Relaxed crystal structures

Co2CrSi (Fm-3m), relaxed in r2SCAN:
{"group": "Fm-3m", "cell": {"a": 5.589}, "sites": [["Co", "8c", 0.25, 0.25, 0.25], ["Cr", "4b", 0.5, 0.5, 0.5], ["Si", "4a", 0, 0, 0]]}

Ti3Co8ZnSi4 (Pm-3m), relaxed in r2SCAN:
{"group": "Pm-3m", "cell": {"a": 5.678}, "sites": [["Co", "8g", 0.2519, 0.2519, 0.2519], ["Zn", "1a", 0, 0, 0], ["Ti", "3c", 0, 0.5, 0.5], ["Si", "1b", 0.5, 0.5, 0.5], ["Si", "3d", 0.5, 0, 0]]}

TiFe4ZnSi2 (P4/mmm), relaxed in r2SCAN:
{"group": "P4/mmm", "cell": {"a": 4.011, "c": 5.643}, "sites": [["Fe", "4i", 0, 0.5, 0.2543], ["Ti", "1a", 0, 0, 0], ["Zn", "1d", 0.5, 0.5, 0.5], ["Si", "1b", 0, 0, 0.5], ["Si", "1c", 0.5, 0.5, 0]]}

NaCo9Si4 (I4/mcm), relaxed in r2SCAN:
{"group": "I4/mcm", "cell": {"a": 7.6, "c": 11.603}, "sites": [["Na", "4a", 0, 0, 0.25], ["Co", "16k", 0.0699, 0.1963, 0], ["Co", "16l", 0.6298, 0.1298, 0.1798], ["Co", "4d", 0, 0.5, 0], ["Si", "16l", 0.1664, 0.6664, 0.1262]]}

Co5AlSi2 (P4/mmm), relaxed in r2SCAN:
{"group": "P4/mmm", "cell": {"a": 3.939, "c": 5.563}, "sites": [["Co", "4i", 0, 0.5, 0.2476], ["Co", "1a", 0, 0, 0], ["Al", "1d", 0.5, 0.5, 0.5], ["Si", "1b", 0, 0, 0.5], ["Si", "1c", 0.5, 0.5, 0]]}

BaCo8RuSi4 (I4/mcm), relaxed in r2SCAN:
{"group": "I4/mcm", "cell": {"a": 7.866, "c": 11.858}, "sites": [["Ba", "4a", 0, 0, 0.25], ["Co", "16k", 0.0726, 0.1929, 0], ["Co", "16l", 0.6281, 0.1281, 0.1804], ["Ru", "4d", 0, 0.5, 0], ["Si", "16l", 0.1685, 0.6685, 0.1259]]}

LiCo4CuSi2 (P4/mmm), relaxed in r2SCAN:
{"group": "P4/mmm", "cell": {"a": 3.858, "c": 5.501}, "sites": [["Co", "4i", 0, 0.5, 0.2476], ["Li", "1a", 0, 0, 0], ["Cu", "1d", 0.5, 0.5, 0.5], ["Si", "1b", 0, 0, 0.5], ["Si", "1c", 0.5, 0.5, 0]]}

Co8AlSi4 (R-3m), relaxed in r2SCAN:
{"group": "R-3m", "cell": {"a": 3.91, "c": 31.356}, "sites": [["Al", "3a", 0, 0, 0], ["Co", "6c", 0, 0, 0.0768], ["Co", "6c", 0, 0, 0.1567], ["Si", "6c", 0, 0, 0.2307], ["Co", "6c", 0, 0, 0.306], ["Si", "6c", 0, 0, 0.3835], ["Co", "6c", 0, 0, 0.4587]]}

Co8AlSi4 (R-3m), relaxed in PBEsol:
{"group": "R-3m", "cell": {"a": 3.892, "c": 31.237}, "sites": [["Al", "3a", 0, 0, 0], ["Co", "6c", 0, 0, 0.077], ["Co", "6c", 0, 0, 0.1582], ["Si", "6c", 0, 0, 0.2295], ["Co", "6c", 0, 0, 0.3053], ["Si", "6c", 0, 0, 0.3834], ["Co", "6c", 0, 0, 0.4571]]}

Co7BeSi3 (R3m), relaxed in PBEsol:
{"group": "R3m", "cell": {"a": 3.831, "c": 26.033}, "sites": [["Si", "3a", 0, 0, 0], ["Co", "3a", 0, 0, 0.0887], ["Si", "3a", 0, 0, 0.1798], ["Co", "3a", 0, 0, 0.2658], ["Co", "3a", 0, 0, 0.363], ["Si", "3a", 0, 0, 0.4487], ["Co", "3a", 0, 0, 0.537], ["Co", "3a", 0, 0, 0.6392], ["Be", "3a", 0, 0, 0.725], ["Co", "3a", 0, 0, 0.8127], ["Co", "3a", 0, 0, 0.9128]]}

Co5AlSi2 (Immm), relaxed in PBEsol:
{"group": "Immm", "cell": {"a": 2.735, "b": 3.919, "c": 15.759}, "sites": [["Al", "2a", 0, 0, 0], ["Co", "2c", 0.5, 0.5, 0], ["Co", "4j", 0.5, 0, 0.127], ["Si", "4j", 0.5, 0, 0.3766], ["Co", "4i", 0, 0, 0.2617]]}

Co5AlSi2 (Immm), relaxed in r2SCAN:
{"group": "Immm", "cell": {"a": 2.779, "b": 3.915, "c": 15.85}, "sites": [["Al", "2a", 0, 0, 0], ["Co", "2c", 0.5, 0.5, 0], ["Co", "4j", 0.5, 0, 0.1268], ["Si", "4j", 0.5, 0, 0.3779], ["Co", "4i", 0, 0, 0.2557]]}

Co5AlSi2 (R-3m), relaxed in r2SCAN:
{"group": "R-3m", "cell": {"a": 3.925, "c": 19.292}, "sites": [["Al", "3a", 0, 0, 0], ["Co", "6c", 0, 0, 0.1258], ["Si", "6c", 0, 0, 0.2497], ["Co", "6c", 0, 0, 0.3755], ["Co", "3b", 0, 0, 0.5]]}

Co5AlSi2 (Pbam), relaxed in r2SCAN:
{"group": "Pbam", "cell": {"a": 4.788, "b": 9.438, "c": 3.779}, "sites": [["Al", "2a", 0, 0, 0], ["Co", "2c", 0, 0.5, 0], ["Co", "4g", 0.1064, 0.2446, 0], ["Co", "4h", 0.3128, 0.3882, 0.5], ["Si", "4h", 0.3288, 0.1366, 0.5]]}
